Relaxed structures from a DFT study of Co substituting for Ru at the metastable form of the coincidence interface of RuAl(110) with O-terminated α-quartz SiO2(0001)

They can include metastable forms and reference structures, such as a clean host or a free molecule. Learned potentials proposed many of the starting structures, and made any amorphous part.

A slab (Al66CoO72Ru65Si30, net moment 7.5 μB), relaxed in r2SCAN with the first 38 atoms held:
234
Lattice="0 8.4365 0 -14.9137 0 0 0 0 36.83" pbc="T T F"
Si -7.109 1.477 15.143
Si -12.149 1.539 15.18
Si -4.589 5.694 15.153
Si -9.642 5.775 15.157
Si -14.53 5.957 15.245
Si -2.191 1.655 15.305
O -5.841 2.028 15.995
O -3.254 6.054 16.011
O -13.243 0.809 16.136
O -10.845 1.827 16.102
O -10.687 4.999 16.139
O -5.65 5.104 16.231
O -13.221 6.101 16.18
O -8.434 6.204 16.172
O -8.008 0.705 16.287
O -0.905 1.721 16.315
O -3.345 1.263 16.419
O -0.666 5.483 16.441
Al -2.251 5.518 17.443
Al -5.066 1.272 17.483
Al -14.29 1.354 17.501
Ru -9.938 3.483 17.603
Ru -6.444 3.463 17.618
Al -10.987 1.09 17.748
Al -8.128 5.328 17.744
Al -11.145 5.762 17.732
Ru -9.379 7.643 17.661
Ru -12.75 7.711 17.687
Ru -3.587 7.673 17.713
Al -8.199 1.656 17.82
Ru -0.695 3.489 17.815
Al -14.022 5.457 17.786
Ru -6.732 7.784 17.778
Al -2.129 1.328 17.915
Ru -3.637 3.45 17.902
Al -5.231 5.747 17.865
Ru -0.716 7.587 17.907
Ru -12.616 3.34 17.99
O -3.821 2.892 6.539
O -10.696 7.763 6.499
O -8.731 2.829 6.588
O -1.264 7.032 6.573
O -6.329 7.069 6.592
O -13.499 3.031 6.667
O -4.758 2.113 7.599
O -12.021 5.124 7.564
O -2.284 6.343 7.617
O -9.629 2.01 7.651
O -7.225 6.281 7.682
O -12.546 6.459 7.764
Si -13.149 3.914 7.931
Si -11.302 7.564 7.981
Si -8.736 3.277 8.14
Si -3.821 3.35 8.089
Si -6.302 7.539 8.137
Si -1.308 7.548 8.105
O -1.893 0.548 8.483
O -12.094 0.377 8.633
O -4.468 4.713 8.588
O -6.962 0.453 8.654
O -9.454 4.586 8.672
O -14.401 4.665 8.665
O -12.458 2.996 9.101
O -7.485 2.983 9.124
O -2.607 3.001 9.09
O -10.189 7.081 9.074
O -5.051 7.221 9.111
O -0.148 7.215 9.167
Si -12.057 1.57 9.707
Si -2.03 1.615 9.683
Si -4.547 5.823 9.748
Si -6.997 1.594 9.787
Si -14.495 5.814 9.769
Si -9.589 5.758 9.759
O -10.56 1.694 10.328
O -0.614 1.909 10.382
O -8.134 6.031 10.435
O -5.543 1.827 10.461
O -13.072 6.062 10.487
O -3.117 6.085 10.458
O -3.046 1.03 10.809
O -8.038 1.141 10.942
O -13.062 1.203 10.948
O -5.605 5.308 10.86
O -0.61 5.371 10.947
O -10.582 5.279 10.954
Si -9.539 1.323 11.506
Si -4.47 1.254 11.524
Si -7.06 5.506 11.523
Si -14.528 1.446 11.557
Si -12.03 5.561 11.596
Si -2.06 5.598 11.579
O -4.973 8.287 12.148
O -7.489 4.095 12.196
O -2.527 4.18 12.199
O -9.948 8.375 12.235
O -0.193 0.1 12.255
O -12.524 4.219 12.346
O -9.568 2.526 12.596
O -4.301 2.311 12.748
O -14.515 2.57 12.732
O -6.953 6.622 12.694
O -11.962 6.725 12.718
O -2 6.704 12.778
Si -8.537 3.542 13.297
Si -3.448 3.535 13.341
Si -5.948 7.715 13.303
Si -10.984 7.83 13.34
Si -13.545 3.64 13.443
Si -1.098 7.883 13.409
O -6.798 0.495 13.923
O -11.862 0.619 13.9
O -4.43 4.652 13.942
O -9.295 4.821 13.919
O -14.431 4.823 14.111
O -2.048 0.527 14.165
O -7.825 2.78 14.526
O -5.089 7.087 14.512
O -2.516 3.05 14.593
O -10.2 7.173 14.587
O -0.129 7.316 14.581
O -12.749 2.947 14.667
Ru -6.613 1.348 19.708
Ru -12.629 1.456 19.653
Ru -3.618 5.542 19.723
Ru -9.618 5.591 19.741
Ru -0.627 1.335 19.805
Ru -9.633 1.361 19.78
Ru -3.714 1.393 19.792
Al -8.132 3.477 19.763
Ru -12.595 5.539 19.766
Ru -6.674 5.6 19.784
Ru -0.727 5.642 19.75
Al -11.116 7.684 19.75
Al -5.126 7.686 19.806
Al -14.216 3.523 19.937
Al -10.998 3.502 19.914
Al -5.22 3.501 19.857
Al -2.126 3.452 19.9
Al -14.035 7.694 19.857
Al -8.155 7.699 19.857
Al -2.238 7.738 19.887
Al -8.108 1.348 21.875
Al -14.083 1.367 21.923
Al -11.137 1.379 21.882
Al -5.173 1.374 21.916
Al -2.177 1.358 21.904
Ru -12.608 3.483 21.931
Ru -9.584 3.466 21.938
Ru -6.667 3.483 21.917
Ru -3.668 3.471 21.938
Al -14.118 5.591 21.902
Al -11.095 5.576 21.897
Al -8.155 5.606 21.904
Al -5.134 5.576 21.882
Al -2.182 5.592 21.929
Ru -12.59 7.69 21.893
Ru -9.648 7.703 21.901
Ru -6.63 7.688 21.914
Ru -3.679 7.693 21.931
Ru -0.672 7.694 21.929
Ru -0.698 3.474 21.984
Ru -12.605 1.367 24.01
Ru -9.628 1.375 23.999
Ru -6.643 1.373 24.018
Ru -3.657 1.364 24.031
Ru -0.692 1.369 24.031
Al -11.115 3.478 24.029
Al -5.15 3.47 24.039
Ru -12.612 5.58 24.002
Ru -9.622 5.577 24.029
Ru -6.639 5.573 24.016
Ru -3.672 5.587 24.034
Ru -0.683 5.58 24.038
Al -14.097 7.694 24.028
Al -11.131 7.691 24.012
Al -8.142 7.693 23.997
Al -5.15 7.696 24.028
Al -2.166 7.688 24.039
Al -14.092 3.473 24.059
Al -8.124 3.476 24.062
Al -2.195 3.478 24.081
Al -14.108 1.362 26.109
Al -11.124 1.377 26.09
Al -8.126 1.356 26.073
Al -5.15 1.37 26.125
Ru -12.586 3.471 26.148
Al -14.086 5.584 26.123
Al -11.135 5.58 26.096
Al -8.113 5.595 26.13
Al -5.17 5.576 26.132
Ru -12.619 7.7 26.133
Ru -9.658 7.698 26.104
Ru -6.631 7.689 26.104
Ru -3.658 7.696 26.137
Al -2.18 1.369 26.167
Ru -9.573 3.484 26.201
Ru -6.671 3.472 26.203
Ru -3.692 3.471 26.176
Ru -0.683 3.473 26.165
Al -2.194 5.576 26.17
Ru -0.682 7.687 26.151
Al -8.17 7.717 28.052
Ru -9.651 1.352 28.205
Ru -6.661 1.355 28.23
Al -14.077 3.466 28.187
Al -11.02 3.478 28.248
Al -2.158 3.482 28.194
Ru -9.679 5.629 28.231
Al -14.065 7.689 28.212
Al -11.209 7.701 28.238
Al -5.116 7.667 28.183
Al -2.203 7.68 28.186
Ru -0.65 1.334 28.336
Ru -12.591 1.379 28.269
Al -5.236 3.486 28.301
Ru -12.582 5.563 28.281
Ru -6.647 5.645 28.337
Ru -3.714 5.551 28.309
Ru -0.638 5.602 28.313
Ru -3.706 1.394 28.369
Ru -8.096 3.504 28.432
Al -2.179 5.57 30.135
Al -5.249 0.96 30.232
Al -2.154 1.368 30.173
Al -8.2 1.563 30.222
Ru -6.957 7.592 30.16
Ru -9.508 7.719 30.215
Ru -11.049 1.241 30.274
Al -14.058 1.721 30.275
Ru -12.367 3.45 30.323
Al -14.046 5.215 30.25
Al -8.295 5.304 30.262
Co -11.097 5.703 30.256

A slab (Al66CoO72Ru65Si30, net moment 7.5 μB), relaxed in r2SCAN with the first 38 atoms held:
234
Lattice="0 8.4365 0 -14.9137 0 0 0 0 36.83" pbc="T T F"
Si -7.109 1.477 15.143
Si -12.149 1.539 15.18
Si -4.589 5.694 15.153
Si -9.642 5.775 15.157
Si -14.53 5.957 15.245
Si -2.191 1.655 15.305
O -5.841 2.028 15.995
O -3.254 6.054 16.011
O -13.243 0.809 16.136
O -10.845 1.827 16.102
O -10.687 4.999 16.139
O -5.65 5.104 16.231
O -13.221 6.101 16.18
O -8.434 6.204 16.172
O -8.008 0.705 16.287
O -0.905 1.721 16.315
O -3.345 1.263 16.419
O -0.666 5.483 16.441
Al -2.251 5.518 17.443
Al -5.066 1.272 17.483
Al -14.29 1.354 17.501
Ru -9.938 3.483 17.603
Ru -6.444 3.463 17.618
Al -10.987 1.09 17.748
Al -8.128 5.328 17.744
Al -11.145 5.762 17.732
Ru -9.379 7.643 17.661
Ru -12.75 7.711 17.687
Ru -3.587 7.673 17.713
Al -8.199 1.656 17.82
Ru -0.695 3.489 17.815
Al -14.022 5.457 17.786
Ru -6.732 7.784 17.778
Al -2.129 1.328 17.915
Ru -3.637 3.45 17.902
Al -5.231 5.747 17.865
Ru -0.716 7.587 17.907
Ru -12.616 3.34 17.99
O -3.821 2.891 6.539
O -10.696 7.764 6.499
O -8.731 2.829 6.588
O -1.264 7.032 6.573
O -6.33 7.068 6.592
O -13.499 3.032 6.667
O -4.758 2.113 7.599
O -12.021 5.124 7.566
O -2.283 6.342 7.617
O -9.629 2.01 7.651
O -7.225 6.28 7.682
O -12.546 6.459 7.764
Si -13.149 3.914 7.931
Si -11.302 7.564 7.981
Si -8.736 3.276 8.14
Si -3.821 3.35 8.089
Si -6.302 7.538 8.137
Si -1.307 7.548 8.105
O -1.893 0.548 8.483
O -12.093 0.377 8.633
O -4.467 4.713 8.588
O -6.962 0.452 8.655
O -9.454 4.585 8.673
O -14.401 4.665 8.665
O -12.458 2.996 9.101
O -7.485 2.982 9.123
O -2.607 3.001 9.09
O -10.189 7.081 9.074
O -5.051 7.221 9.111
O -0.148 7.215 9.167
Si -12.057 1.57 9.707
Si -2.03 1.615 9.683
Si -4.547 5.823 9.748
Si -6.997 1.593 9.787
Si -14.495 5.815 9.769
Si -9.589 5.758 9.759
O -10.559 1.694 10.328
O -0.613 1.909 10.382
O -8.134 6.031 10.435
O -5.543 1.826 10.461
O -13.072 6.062 10.488
O -3.117 6.085 10.458
O -3.046 1.03 10.81
O -8.038 1.141 10.942
O -13.061 1.203 10.948
O -5.605 5.308 10.86
O -0.61 5.371 10.947
O -10.582 5.279 10.955
Si -9.539 1.323 11.506
Si -4.47 1.254 11.524
Si -7.06 5.506 11.523
Si -14.528 1.446 11.557
Si -12.03 5.562 11.596
Si -2.06 5.598 11.58
O -4.973 8.287 12.148
O -7.489 4.095 12.196
O -2.527 4.18 12.199
O -9.948 8.375 12.235
O -0.193 0.1 12.255
O -12.524 4.219 12.346
O -9.568 2.526 12.596
O -4.301 2.311 12.748
O -14.515 2.57 12.732
O -6.953 6.622 12.694
O -11.962 6.725 12.718
O -2 6.704 12.778
Si -8.537 3.542 13.297
Si -3.448 3.535 13.341
Si -5.948 7.715 13.303
Si -10.984 7.83 13.34
Si -13.545 3.64 13.443
Si -1.098 7.883 13.409
O -6.798 0.495 13.923
O -11.862 0.619 13.9
O -4.43 4.652 13.942
O -9.295 4.821 13.919
O -14.431 4.823 14.111
O -2.048 0.527 14.165
O -7.825 2.78 14.526
O -5.09 7.087 14.512
O -2.516 3.05 14.593
O -10.2 7.173 14.587
O -0.129 7.316 14.581
O -12.749 2.947 14.666
Ru -6.613 1.346 19.709
Ru -12.63 1.455 19.654
Ru -3.617 5.541 19.721
Ru -9.618 5.59 19.741
Ru -0.727 5.642 19.75
Ru -0.627 1.334 19.805
Ru -9.633 1.36 19.781
Ru -3.715 1.392 19.793
Al -8.132 3.476 19.763
Ru -12.594 5.538 19.766
Ru -6.674 5.599 19.784
Al -11.116 7.683 19.75
Al -5.127 7.685 19.806
Al -14.216 3.523 19.937
Al -10.998 3.501 19.914
Al -5.22 3.5 19.858
Al -2.126 3.45 19.9
Al -14.035 7.692 19.857
Al -8.155 7.698 19.858
Al -2.238 7.738 19.887
Al -8.109 1.346 21.879
Al -14.084 1.366 21.927
Al -11.136 1.379 21.884
Al -5.176 1.374 21.921
Al -2.174 1.358 21.908
Ru -12.609 3.482 21.931
Ru -9.584 3.464 21.938
Ru -6.668 3.482 21.918
Ru -3.668 3.468 21.937
Al -14.118 5.59 21.9
Al -11.095 5.575 21.895
Al -8.155 5.604 21.901
Al -5.131 5.576 21.876
Al -2.184 5.591 21.925
Ru -12.59 7.69 21.893
Ru -9.648 7.703 21.902
Ru -6.63 7.687 21.915
Ru -3.678 7.695 21.931
Ru -0.672 7.694 21.929
Ru -0.698 3.474 21.984
Ru -12.604 1.367 24.015
Ru -9.629 1.373 24.008
Ru -6.651 1.371 24.031
Ru -3.657 1.363 24.032
Ru -0.687 1.37 24.038
Al -11.115 3.478 24.027
Al -5.149 3.466 24.038
Ru -12.612 5.581 23.997
Ru -9.623 5.575 24.022
Ru -6.631 5.572 24.007
Ru -3.671 5.587 24.033
Ru -0.688 5.581 24.031
Al -14.098 7.694 24.028
Al -11.131 7.69 24.012
Al -8.142 7.69 23.998
Al -5.15 7.697 24.028
Al -2.165 7.69 24.039
Al -14.092 3.473 24.059
Al -8.123 3.476 24.062
Al -2.196 3.476 24.081
Al -14.094 1.367 26.134
Al -11.126 1.373 26.103
Al -8.148 1.352 26.106
Al -5.146 1.367 26.128
Ru -12.585 3.479 26.147
Al -14.099 5.588 26.099
Al -11.136 5.577 26.084
Al -8.091 5.591 26.097
Al -5.171 5.574 26.132
Ru -12.62 7.695 26.133
Ru -9.658 7.68 26.105
Ru -6.632 7.693 26.103
Ru -3.656 7.696 26.136
Al -2.181 1.373 26.17
Ru -9.575 3.483 26.198
Ru -6.671 3.462 26.205
Ru -3.693 3.471 26.176
Ru -0.683 3.476 26.164
Al -2.193 5.578 26.166
Ru -0.681 7.696 26.152
Al -8.173 7.726 28.055
Ru -9.673 1.34 28.238
Ru -6.644 1.345 28.239
Al -14.079 3.481 28.184
Al -11.021 3.479 28.245
Al -2.158 3.485 28.194
Ru -9.655 5.615 28.197
Al -5.117 7.65 28.177
Al -14.063 7.706 28.214
Al -11.213 7.703 28.239
Al -2.204 7.685 28.186
Ru -0.656 1.345 28.339
Ru -12.588 1.395 28.3
Al -5.232 3.49 28.305
Ru -3.708 5.55 28.309
Ru -12.583 5.574 28.258
Ru -6.667 5.63 28.327
Ru -0.631 5.613 28.308
Ru -3.707 1.391 28.373
Ru -8.097 3.471 28.427
Al -2.176 5.573 30.133
Al -5.239 0.902 30.239
Al -2.154 1.369 30.176
Al -8.177 1.481 30.208
Ru -6.956 7.535 30.152
Ru -9.526 7.665 30.215
Co -11.081 1.284 30.269
Al -14.057 1.757 30.275
Ru -12.371 3.521 30.322
Al -14.058 5.247 30.254
Al -8.329 5.246 30.279
Ru -11.045 5.723 30.266

A slab (Al66CoO72Ru65Si30, net moment 6.6 μB), relaxed in r2SCAN with the first 38 atoms held:
234
Lattice="0 8.4365 0 -14.9137 0 0 0 0 36.83" pbc="T T F"
Si -7.109 1.477 15.143
Si -12.149 1.539 15.18
Si -4.589 5.694 15.153
Si -9.642 5.775 15.157
Si -14.53 5.957 15.245
Si -2.191 1.655 15.305
O -5.841 2.028 15.995
O -3.254 6.054 16.011
O -13.243 0.809 16.136
O -10.845 1.827 16.102
O -10.687 4.999 16.139
O -5.65 5.104 16.231
O -13.221 6.101 16.18
O -8.434 6.204 16.172
O -8.008 0.705 16.287
O -0.905 1.721 16.315
O -3.345 1.263 16.419
O -0.666 5.483 16.441
Al -2.251 5.518 17.443
Al -5.066 1.272 17.483
Al -14.29 1.354 17.501
Ru -9.938 3.483 17.603
Ru -6.444 3.463 17.618
Al -10.987 1.09 17.748
Al -8.128 5.328 17.744
Al -11.145 5.762 17.732
Ru -9.379 7.643 17.661
Ru -12.75 7.711 17.687
Ru -3.587 7.673 17.713
Al -8.199 1.656 17.82
Ru -0.695 3.489 17.815
Al -14.022 5.457 17.786
Ru -6.732 7.784 17.778
Al -2.129 1.328 17.915
Ru -3.637 3.45 17.902
Al -5.231 5.747 17.865
Ru -0.716 7.587 17.907
Ru -12.616 3.34 17.99
O -3.821 2.891 6.539
O -10.696 7.762 6.498
O -8.73 2.829 6.588
O -1.263 7.032 6.573
O -6.33 7.069 6.593
O -13.5 3.03 6.668
O -4.758 2.113 7.599
O -12.022 5.124 7.562
O -2.283 6.343 7.617
O -9.629 2.009 7.651
O -7.225 6.28 7.683
O -12.547 6.459 7.765
Si -13.149 3.914 7.931
Si -11.302 7.563 7.981
Si -8.737 3.276 8.14
Si -3.821 3.35 8.089
Si -6.302 7.539 8.138
Si -1.307 7.548 8.105
O -1.893 0.548 8.483
O -12.092 0.378 8.632
O -4.467 4.713 8.588
O -6.962 0.453 8.655
O -9.455 4.585 8.672
O -14.401 4.665 8.665
O -12.458 2.997 9.101
O -7.485 2.982 9.124
O -2.607 3.001 9.09
O -10.189 7.08 9.074
O -5.051 7.221 9.111
O -0.148 7.215 9.167
Si -12.056 1.571 9.707
Si -2.03 1.615 9.683
Si -4.547 5.823 9.748
Si -6.997 1.594 9.787
Si -14.495 5.815 9.77
Si -9.589 5.758 9.759
O -10.559 1.694 10.328
O -0.613 1.909 10.382
O -8.134 6.031 10.435
O -5.543 1.827 10.461
O -13.072 6.062 10.488
O -3.117 6.085 10.458
O -3.046 1.03 10.81
O -8.038 1.141 10.942
O -13.062 1.203 10.947
O -5.605 5.308 10.86
O -0.61 5.371 10.948
O -10.581 5.279 10.954
Si -9.539 1.323 11.507
Si -4.47 1.254 11.524
Si -7.06 5.506 11.522
Si -14.528 1.446 11.556
Si -12.03 5.561 11.596
Si -2.06 5.598 11.58
O -4.973 8.287 12.148
O -7.488 4.095 12.196
O -2.527 4.18 12.2
O -9.948 8.375 12.235
O -0.192 0.1 12.255
O -12.524 4.219 12.346
O -9.568 2.527 12.597
O -4.301 2.311 12.748
O -14.515 2.57 12.732
O -6.953 6.622 12.694
O -11.962 6.725 12.718
O -2 6.704 12.778
Si -8.537 3.542 13.297
Si -3.448 3.535 13.342
Si -5.948 7.715 13.303
Si -10.984 7.83 13.34
Si -13.544 3.64 13.443
Si -1.098 7.883 13.409
O -6.798 0.495 13.923
O -11.863 0.619 13.9
O -4.43 4.652 13.943
O -9.295 4.821 13.919
O -14.431 4.823 14.111
O -2.048 0.528 14.164
O -7.825 2.781 14.526
O -5.09 7.087 14.512
O -2.517 3.05 14.593
O -10.2 7.173 14.587
O -0.129 7.316 14.581
O -12.749 2.947 14.667
Ru -6.611 1.345 19.706
Ru -12.63 1.456 19.653
Ru -3.616 5.538 19.72
Ru -9.618 5.591 19.74
Ru -0.627 1.335 19.806
Ru -9.633 1.36 19.78
Ru -3.716 1.394 19.79
Al -8.133 3.476 19.764
Ru -12.595 5.538 19.766
Ru -6.673 5.6 19.783
Ru -0.726 5.641 19.753
Al -11.116 7.683 19.752
Al -5.125 7.683 19.807
Al -14.217 3.523 19.939
Al -10.998 3.501 19.914
Al -5.222 3.501 19.859
Al -2.121 3.45 19.905
Al -14.037 7.692 19.857
Al -8.156 7.698 19.859
Al -2.236 7.737 19.887
Al -8.109 1.348 21.874
Al -14.084 1.367 21.924
Al -11.136 1.38 21.881
Al -5.173 1.375 21.919
Al -2.175 1.358 21.906
Ru -12.61 3.483 21.932
Ru -9.585 3.468 21.937
Ru -6.666 3.483 21.917
Ru -3.666 3.47 21.938
Al -14.117 5.592 21.902
Al -11.097 5.578 21.894
Al -8.154 5.606 21.902
Al -5.131 5.577 21.878
Al -2.184 5.592 21.928
Ru -12.592 7.692 21.893
Ru -9.648 7.703 21.903
Ru -6.628 7.689 21.915
Ru -3.678 7.695 21.931
Ru -0.672 7.694 21.932
Ru -0.696 3.475 21.99
Ru -12.607 1.366 24.009
Ru -9.627 1.375 23.999
Ru -6.647 1.371 24.023
Ru -3.656 1.362 24.032
Ru -0.69 1.37 24.034
Al -11.12 3.475 24.029
Al -5.147 3.467 24.039
Ru -12.611 5.581 23.998
Ru -9.624 5.572 24.017
Ru -6.631 5.572 24.009
Ru -3.672 5.587 24.037
Ru -0.687 5.58 24.034
Al -14.095 7.693 24.035
Al -11.134 7.691 24.007
Al -8.143 7.69 23.998
Al -5.15 7.696 24.031
Al -2.166 7.688 24.042
Al -14.086 3.473 24.07
Al -8.122 3.477 24.056
Al -2.196 3.477 24.087
Al -14.105 1.365 26.11
Al -11.12 1.373 26.081
Al -8.143 1.351 26.082
Al -5.148 1.367 26.126
Al -14.094 5.585 26.101
Al -11.133 5.575 26.083
Al -8.098 5.593 26.096
Al -5.175 5.573 26.14
Ru -12.607 7.699 26.148
Ru -9.666 7.69 26.107
Ru -6.636 7.695 26.107
Ru -3.659 7.695 26.141
Al -2.18 1.369 26.172
Ru -12.574 3.472 26.169
Ru -9.574 3.48 26.198
Ru -6.673 3.461 26.199
Ru -3.691 3.468 26.18
Ru -0.681 3.474 26.173
Al -2.191 5.576 26.17
Ru -0.681 7.691 26.155
Al -8.193 7.741 28.046
Co -9.634 1.354 28.135
Ru -6.668 1.359 28.233
Al -14.079 3.482 28.2
Al -2.158 3.481 28.198
Ru -9.661 5.637 28.199
Al -5.127 7.642 28.18
Al -14.061 7.696 28.209
Al -2.203 7.683 28.188
Ru -0.645 1.337 28.344
Ru -12.582 1.398 28.268
Al -10.963 3.465 28.276
Al -5.231 3.5 28.299
Ru -3.702 5.55 28.31
Ru -12.568 5.57 28.263
Ru -6.702 5.624 28.329
Ru -0.624 5.61 28.319
Al -11.186 7.738 28.263
Ru -3.715 1.386 28.376
Ru -8.11 3.464 28.415
Al -2.178 5.574 30.137
Ru -6.998 7.555 30.137
Al -5.27 0.915 30.233
Ru -10.924 1.346 30.172
Al -2.162 1.364 30.172
Al -8.25 1.523 30.173
Ru -9.545 7.682 30.237
Al -14.043 1.724 30.273
Ru -12.358 3.475 30.314
Al -14.022 5.267 30.265
Al -8.348 5.251 30.285
Ru -11.06 5.697 30.269
